Relaxed structures: Fm-3m Au(100) on I4/mcm Hf2Si(001)

5 cells of Au(100) on 1 of Hf2Si(001), with [031] along [100]; the film is strained by +0.6% and +0.6% in the plane and −1.0% along its normal. The learned potential PET-MAD placed the film on the substrate, for up to three pairs of terminations. DFT then relaxed up to 6 Å on each side of the interface, with the rest of the substrate held and the rest of the film rigid, and the same atoms of each slab alone.

The interface (Au30Hf20Si10), relaxed in r2SCAN+rVV10:
60
Lattice="6.5379 0 0 0 6.5379 0 0 0 38.4" pbc="T T F"
Si 6.536 0.005 7.32
Si 3.271 3.27 7.319
Hf 2.174 1.095 8.459
Hf 5.445 2.179 8.465
Hf 1.094 4.365 8.456
Hf 4.362 5.445 8.457
Si 0.001 0 9.769
Si 3.267 3.271 9.769
Hf 4.286 1.019 11.041
Hf 1.018 2.25 11.043
Hf 5.519 4.287 11.042
Hf 2.249 5.52 11.045
Si 0 0 12.354
Si 3.269 3.269 12.354
Hf 2.246 1.023 13.644
Hf 5.515 2.246 13.644
Hf 1.023 4.292 13.644
Hf 4.292 5.515 13.644
Si 0 0 14.938
Si 3.269 3.269 14.925
Hf 4.293 1.022 16.242
Hf 1.023 2.245 16.243
Hf 5.516 4.292 16.242
Hf 2.246 5.516 16.242
Si 0.001 0 17.531
Si 3.27 3.269 17.482
Hf 2.235 1.071 18.784
Hf 5.467 2.234 18.784
Hf 1.073 4.304 18.785
Hf 4.305 5.466 18.785
Au 3.271 3.267 20.489
Au 4.545 0.692 20.94
Au 0.694 1.997 20.939
Au 5.848 4.54 20.94
Au 2.002 5.845 20.939
Au 0.006 6.537 22.917
Au 2.62 1.344 22.993
Au 5.199 2.615 22.994
Au 1.35 3.923 22.993
Au 3.928 5.194 22.994
Au 4.59 0.636 24.994
Au 0.643 1.954 24.994
Au 3.275 3.268 25.035
Au 5.908 4.583 24.994
Au 1.96 5.901 24.994
Au 2.621 1.306 27.026
Au 5.237 2.614 27.026
Au 1.314 3.921 27.026
Au 3.929 5.229 27.026
Au 0.006 6.537 27.026
Au 4.578 0.645 29.071
Au 0.656 1.953 29.071
Au 3.271 3.261 29.071
Au 5.886 4.568 29.071
Au 1.963 5.876 29.071
Au 2.617 1.3 31.084
Au 5.233 2.608 31.084
Au 1.31 3.915 31.084
Au 3.925 5.223 31.084
Au 0.002 6.53 31.084

The strained slab of Fm-3m Au(100) alone (Au30), relaxed in r2SCAN+rVV10:
30
Lattice="6.5379 0 0 0 6.5379 0 0 0 24" pbc="T T F"
Au 4.593 0.656 6.971
Au 0.669 1.963 6.971
Au 3.284 3.27 6.971
Au 5.899 4.578 6.971
Au 1.977 5.887 6.971
Au 0.014 0 8.962
Au 2.63 1.308 8.962
Au 5.245 2.616 8.962
Au 1.322 3.924 8.961
Au 3.937 5.231 8.961
Au 4.59 0.653 10.991
Au 0.667 1.961 10.991
Au 3.282 3.268 10.991
Au 5.898 4.576 10.991
Au 1.975 5.883 10.991
Au 2.628 1.304 13.016
Au 5.243 2.612 13.016
Au 1.32 3.919 13.016
Au 3.936 5.227 13.016
Au 0.013 6.534 13.016
Au 4.585 0.643 15.061
Au 0.662 1.951 15.061
Au 3.277 3.259 15.061
Au 5.893 4.566 15.061
Au 1.97 5.874 15.061
Au 2.624 1.298 17.075
Au 5.239 2.606 17.075
Au 1.316 3.913 17.075
Au 3.932 5.221 17.075
Au 0.009 6.528 17.075

The interface (Au30Hf20Si10), relaxed in r2SCAN+rVV10:
60
Lattice="6.5379 0 0 0 6.5379 0 0 0 38.4" pbc="T T F"
Si 3.275 3.272 7.274
Hf 2.204 1.096 8.486
Hf 5.445 2.21 8.492
Hf 1.098 4.335 8.485
Hf 4.327 5.446 8.491
Si 0.001 0 9.684
Si 3.268 3.27 9.745
Hf 4.293 1.018 10.986
Hf 1.019 2.244 10.989
Hf 5.521 4.294 10.988
Hf 2.244 5.521 10.991
Si 0.001 0 12.284
Si 3.271 3.269 12.318
Hf 2.246 1.023 13.591
Hf 5.515 2.246 13.591
Hf 1.023 4.292 13.591
Hf 4.292 5.515 13.591
Si 0 0 14.874
Si 3.269 3.269 14.858
Hf 4.288 1.032 16.189
Hf 1.032 2.251 16.189
Hf 5.506 4.287 16.189
Hf 2.251 5.506 16.189
Si 0 0 17.381
Si 3.269 3.269 17.507
Hf 2.16 0.991 18.727
Hf 5.547 2.16 18.727
Hf 0.991 4.378 18.727
Hf 4.378 5.547 18.727
Si 3.269 3.269 19.935
Au 0 0 20.441
Au 4.041 1.165 20.989
Au 1.165 2.498 20.988
Au 5.373 4.041 20.989
Au 2.498 5.374 20.989
Au 1.942 0.658 23.042
Au 5.881 1.943 23.042
Au 3.269 3.271 22.998
Au 0.657 4.598 23.042
Au 4.597 5.882 23.042
Au 0.001 0.002 25.071
Au 3.928 1.317 25.059
Au 1.316 2.613 25.059
Au 5.223 3.929 25.059
Au 2.611 5.225 25.059
Au 1.961 0.657 27.084
Au 5.884 1.964 27.084
Au 3.269 3.272 27.084
Au 0.654 4.58 27.084
Au 4.577 5.887 27.084
Au 6.534 0.01 29.129
Au 3.918 1.318 29.129
Au 1.303 2.625 29.129
Au 5.226 3.933 29.129
Au 2.611 5.24 29.129
Au 1.958 0.663 31.142
Au 5.88 1.97 31.142
Au 3.265 3.278 31.142
Au 0.65 4.586 31.142
Au 4.573 5.893 31.142

The interface (Au30Hf20Si10), relaxed in r2SCAN+rVV10:
60
Lattice="6.5379 0 0 0 6.5379 0 0 0 38.4" pbc="T T F"
Hf 4.332 1.062 7.663
Hf 1.061 2.208 7.666
Hf 5.475 4.332 7.666
Hf 2.209 5.481 7.669
Si 6.537 0 8.886
Si 3.27 3.268 8.886
Hf 2.243 1.027 10.142
Hf 5.511 2.243 10.144
Hf 1.025 4.297 10.141
Hf 4.296 5.51 10.143
Si 0.002 0 11.451
Si 3.27 3.268 11.452
Hf 4.292 1.023 12.751
Hf 1.023 2.246 12.751
Hf 5.515 4.292 12.751
Hf 2.246 5.515 12.751
Si 3.27 3.265 14.027
Si 0.001 6.535 14.024
Hf 2.246 1.017 15.343
Hf 5.516 2.238 15.346
Hf 1.028 4.287 15.34
Hf 4.297 5.506 15.346
Si 3.268 3.256 16.62
Si 0.008 6.524 16.622
Hf 4.321 1.039 17.847
Hf 1.032 2.227 17.849
Hf 5.495 4.291 17.847
Hf 2.246 5.484 17.847
Si 6.532 6.527 19.204
Si 3.286 3.252 19.303
Au 2.28 0.965 20.032
Au 5.519 2.267 20.146
Au 1.023 4.234 20.075
Au 4.297 5.539 20.076
Au 0.219 6.436 21.626
Au 3.002 3.012 21.762
Au 5.292 4.336 22.452
Au 2.621 5.641 22.454
Au 4.548 1.014 22.716
Au 0.605 2.36 22.714
Au 0.144 0.115 24.561
Au 2.605 1.514 24.615
Au 1.458 4.172 24.623
Au 4.098 5.442 24.742
Au 5.288 2.772 24.768
Au 4.688 0.838 26.7
Au 0.765 2.146 26.7
Au 3.381 3.453 26.7
Au 5.996 4.761 26.7
Au 2.073 6.068 26.7
Au 0.107 0.177 28.744
Au 2.722 1.485 28.744
Au 5.338 2.792 28.744
Au 1.415 4.1 28.744
Au 4.03 5.407 28.744
Au 4.684 0.832 30.758
Au 0.761 2.139 30.758
Au 3.377 3.447 30.758
Au 5.992 4.755 30.758
Au 2.069 6.062 30.758
